Relaxed structures from a DFT study of Ga on Co's site in CoSi (P213)

They can include metastable forms and reference structures, such as a clean host or a free molecule. Learned potentials proposed many of the starting structures, and made any amorphous part.

A periodic cell (Co63GaSi64), relaxed in PBEsol:
128
Lattice="0 8.7707 8.7707 8.7707 0 8.7707 8.7707 8.7707 0" pbc="T T T"
Co 5.024 5.032 0.641
Ga 0.674 0.678 0.676
Co 3.76 2.865 1.546
Co 8.144 7.283 1.516
Co 10.312 8.205 2.746
Co 5.935 3.752 2.835
Co 1.545 3.763 2.863
Si 5.067 5.893 2.882
Co 5.905 8.111 2.854
Si 9.459 10.361 3.052
Si 3.704 3.707 3.706
Co 7.222 5.95 3.73
Si 8.077 8.097 3.692
Co 2.861 1.548 3.761
Co 2.834 5.939 3.75
Co 7.206 10.323 3.752
Co 5.029 0.643 5.025
Co 0.64 5.027 5.031
Co 5.028 5.031 5.03
Co 9.407 5.036 5.02
Co 5.019 9.41 5.035
Si 5.89 2.883 5.069
Si 5.883 7.262 5.078
Si 10.271 7.263 5.073
Co 9.412 9.393 5.056
Si 10.295 11.662 5.105
Co 3.749 2.837 5.937
Co 8.108 2.855 5.907
Si 2.88 5.07 5.892
Si 7.259 5.08 5.885
Co 3.728 7.225 5.949
Co 8.122 7.221 5.931
Co 12.509 7.215 5.931
Si 7.256 9.454 5.9
Si 11.659 9.454 5.904
Co 8.128 11.599 5.935
Co 5.947 3.732 7.223
Co 10.32 3.754 7.207
Co 5.929 8.125 7.22
Co 10.319 8.127 7.219
Co 14.688 8.135 7.202
Co 5.929 12.512 7.214
Co 10.32 12.51 7.228
Si 5.077 5.886 7.26
Si 9.45 5.901 7.257
Co 1.514 8.147 7.282
Si 5.071 10.275 7.261
Si 9.454 10.275 7.274
Si 13.847 10.282 7.26
Si 9.447 14.644 7.264
Co 7.28 1.518 8.145
Si 8.094 3.694 8.079
Co 2.852 5.908 8.11
Co 7.218 5.932 8.123
Co 11.596 5.936 8.13
Si 3.69 8.08 8.096
Si 8.08 8.083 8.081
Si 12.458 8.08 8.079
Co 7.217 10.322 8.126
Co 11.604 10.323 8.129
Si 8.077 12.461 8.078
Si 12.475 12.46 8.081
Co 7.2 14.691 8.133
Co 2.744 10.316 8.204
Co 5.033 5.022 9.409
Co 9.39 5.058 9.414
Si 14.641 7.266 9.448
Co 5.055 9.415 9.392
Co 9.409 9.412 9.411
Co 13.776 9.422 9.398
Si 14.667 11.649 9.441
Co 9.396 13.779 9.421
Si 10.358 3.054 9.461
Si 5.898 7.259 9.452
Si 10.272 7.275 9.455
Si 10.275 11.642 9.458
Si 5.903 11.663 9.453
Si 10.311 15.885 9.465
Co 8.202 2.748 10.314
Si 7.26 5.074 10.273
Si 11.658 5.107 10.296
Co 3.751 7.209 10.321
Co 8.124 7.22 10.32
Co 12.507 7.229 10.322
Si 7.272 9.457 10.274
Si 11.639 9.46 10.277
Si 15.881 9.467 10.312
Co 8.128 11.608 10.321
Co 12.518 11.601 10.32
Si 11.666 13.818 10.278
Si 7.259 13.85 10.28
Si 3.051 9.462 10.36
Co 5.933 8.131 11.597
Co 10.32 8.131 11.606
Si 9.456 10.278 11.641
Co 10.318 12.521 11.599
Co 14.719 12.506 11.588
Si 9.44 14.67 11.647
Si 13.843 14.656 11.646
Si 9.451 5.906 11.661
Si 5.104 10.298 11.66
Si 13.815 10.28 11.668
Co 7.212 5.933 12.511
Si 8.077 8.08 12.459
Si 12.457 8.083 12.477
Co 7.226 10.323 12.509
Co 11.598 10.321 12.519
Si 8.08 12.479 12.459
Si 12.465 12.468 12.467
Si 16.839 12.483 12.474
Co 11.586 14.722 12.504
Si 12.472 16.842 12.482
Si 10.279 7.262 13.849
Co 9.419 9.4 13.777
Si 14.652 11.648 13.845
Si 10.277 11.67 13.816
Co 13.787 13.791 13.789
Si 14.654 16.031 13.832
Si 7.263 9.45 14.642
Co 8.132 7.203 14.689
Si 11.646 9.443 14.668
Co 12.503 11.589 14.72
Si 11.645 13.846 14.654
Si 16.027 13.834 14.656
Si 9.463 10.314 15.883
Si 13.83 14.657 16.029
Si 12.48 12.475 16.841
Si 16.794 16.798 16.796
